Relaxed crystal structures

Re3Os4Pt (P-6m2), relaxed in r2SCAN:
{"group": "P-6m2", "cell": {"a": 5.515, "c": 4.35}, "sites": [["Pt", "1a", 0, 0, 0], ["Re", "3j", 0.5046, 0.4954, 0], ["Os", "1d", "1/3", "2/3", 0.5], ["Os", "3k", 0.8333, 0.1667, 0.5]]}

Re3Ru4Pt (P-6m2), relaxed in r2SCAN:
{"group": "P-6m2", "cell": {"a": 5.483, "c": 4.326}, "sites": [["Pt", "1a", 0, 0, 0], ["Re", "3j", 0.5045, 0.4955, 0], ["Ru", "1d", "1/3", "2/3", 0.5], ["Ru", "3k", 0.8328, 0.1672, 0.5]]}

Os5PtB4 (P-6m2), relaxed in r2SCAN:
{"group": "P-6m2", "cell": {"a": 2.852, "c": 15.942}, "sites": [["Pt", "1a", 0, 0, 0], ["Os", "2h", "1/3", "2/3", 0.1407], ["Os", "2h", "1/3", "2/3", 0.3193], ["Os", "1d", "1/3", "2/3", 0.5], ["B", "2g", 0, 0, 0.2249], ["B", "2g", 0, 0, 0.4087]]}

WRe6Pt (P-6m2), relaxed in r2SCAN:
{"group": "P-6m2", "cell": {"a": 5.534, "c": 4.477}, "sites": [["Pt", "1a", 0, 0, 0], ["Re", "3j", 0.5041, 0.4959, 0], ["W", "1d", "1/3", "2/3", 0.5], ["Re", "3k", 0.8323, 0.1677, 0.5]]}

Re7Pt (P-6m2), relaxed in r2SCAN:
{"group": "P-6m2", "cell": {"a": 5.529, "c": 4.432}, "sites": [["Pt", "1a", 0, 0, 0], ["Re", "3j", 0.5034, 0.4966, 0], ["Re", "1d", "1/3", "2/3", 0.5], ["Re", "3k", 0.8313, 0.1687, 0.5]]}

W6OsPt (Pm-3), relaxed in r2SCAN:
{"group": "Pm-3", "cell": {"a": 5.002}, "sites": [["Pt", "1a", 0, 0, 0], ["Os", "1b", 0.5, 0.5, 0.5], ["W", "6f", 0.253, 0, 0.5]]}

Mo6OsPt (Pm-3), relaxed in r2SCAN:
{"group": "Pm-3", "cell": {"a": 4.98}, "sites": [["Pt", "1a", 0, 0, 0], ["Os", "1b", 0.5, 0.5, 0.5], ["Mo", "6f", 0.255, 0, 0.5]]}

RePtBe4 (F-43m), relaxed in r2SCAN:
{"group": "F-43m", "cell": {"a": 6.215}, "sites": [["Pt", "4a", 0, 0, 0], ["Re", "4c", 0.25, 0.25, 0.25], ["Be", "16e", 0.6221, 0.6221, 0.6221]]}

WPtBe4 (F-43m), relaxed in r2SCAN:
{"group": "F-43m", "cell": {"a": 6.27}, "sites": [["Pt", "4a", 0, 0, 0], ["W", "4c", 0.25, 0.25, 0.25], ["Be", "16e", 0.6205, 0.6205, 0.6205]]}

Re8OsPt (Pm), relaxed in r2SCAN:
{"group": "Pm", "cell": {"a": 4.788, "b": 4.401, "c": 7.335, "beta": 109.12}, "sites": [["Pt", "1a", 0, 0, 0], ["Re", "1a", 0.1923, 0, 0.4001], ["Re", "1a", 0.4, 0, 0.7999], ["Re", "1a", 0.6032, 0, 0.2016], ["Re", "1a", 0.7912, 0, 0.5994], ["Re", "1b", 0.3394, 0.5, 0.0004], ["Os", "1b", 0.5313, 0.5, 0.4003], ["Re", "1b", 0.7295, 0.5, 0.7964], ["Re", "1b", 0.9331, 0.5, 0.2056], ["Re", "1b", 0.1293, 0.5, 0.5968]]}

Re8OsPt (P-3m1), relaxed in r2SCAN:
{"group": "P-3m1", "cell": {"a": 5.527, "c": 22.096}, "sites": [["Pt", "2d", "1/3", "2/3", 0.0503], ["Re", "6i", 0.8406, 0.1594, 0.0501], ["Pt", "2d", "1/3", "2/3", 0.8504], ["Re", "6i", 0.839, 0.161, 0.8504], ["Re", "2d", "1/3", "2/3", 0.2526], ["Re", "6i", 0.8341, 0.1659, 0.2512], ["Os", "2d", "1/3", "2/3", 0.6493], ["Re", "6i", 0.8339, 0.1661, 0.6506], ["Os", "2d", "1/3", "2/3", 0.4511], ["Re", "6i", 0.8339, 0.1661, 0.4513]]}
